Relaxed structures: F-43m SiC(110) on R3m GeTe(11-20)

2 cells of SiC(110) on 1 of GeTe(11-20), with [001] along [1-10-1]; the film is strained by +0.9% and −4.0% in the plane and +0.4% along its normal. The learned potential PET-MAD placed the film on the substrate, for up to three pairs of terminations. DFT then relaxed up to 6 Å on each side of the interface, with the rest of the substrate held and the rest of the film rigid, and the same atoms of each slab alone.

The strained slab of F-43m SiC(110) alone (24 C and 24 Si atoms), relaxed in r2SCAN+rVV10:
48
Lattice="4.3195 0 0 0.281 6.0019 0 0 0 30.24" pbc="T T F"
C 1.94 1.349 6.609
C 2.08 4.35 6.609
Si 2.888 2.816 6.856
Si 3.028 5.817 6.856
Si 0.865 1.317 8.114
Si 1.006 4.318 8.114
C 4.18 2.842 8.161
C 4.321 5.842 8.161
C 1.919 1.335 9.709
Si 3.084 2.812 9.728
C 2.059 4.336 9.709
Si 3.225 5.813 9.728
Si 0.864 1.312 11.255
C 4.16 2.836 11.26
Si 1.005 4.313 11.255
C 4.301 5.837 11.26
C 1.927 1.337 12.803
Si 3.091 2.813 12.803
C 2.068 4.338 12.803
Si 3.231 5.814 12.803
Si 0.861 1.312 14.348
C 4.157 2.837 14.348
Si 1.001 4.314 14.348
C 4.298 5.838 14.348
C 1.927 1.337 15.893
Si 3.091 2.813 15.893
C 2.068 4.338 15.893
Si 3.231 5.814 15.893
Si 0.861 1.312 17.438
C 4.157 2.837 17.438
Si 1.001 4.314 17.438
C 4.298 5.838 17.438
C 1.929 1.337 18.977
Si 3.093 2.812 18.982
C 2.07 4.338 18.977
Si 3.233 5.814 18.982
Si 0.857 1.31 20.502
C 4.152 2.835 20.529
Si 0.997 4.311 20.502
C 4.292 5.836 20.529
C 1.948 1.336 22.071
Si 3.092 2.813 22.113
C 2.088 4.337 22.071
Si 3.232 5.814 22.113
Si 0.638 1.307 23.362
Si 0.778 4.308 23.362
C 4.175 2.84 23.614
C 4.316 5.841 23.614
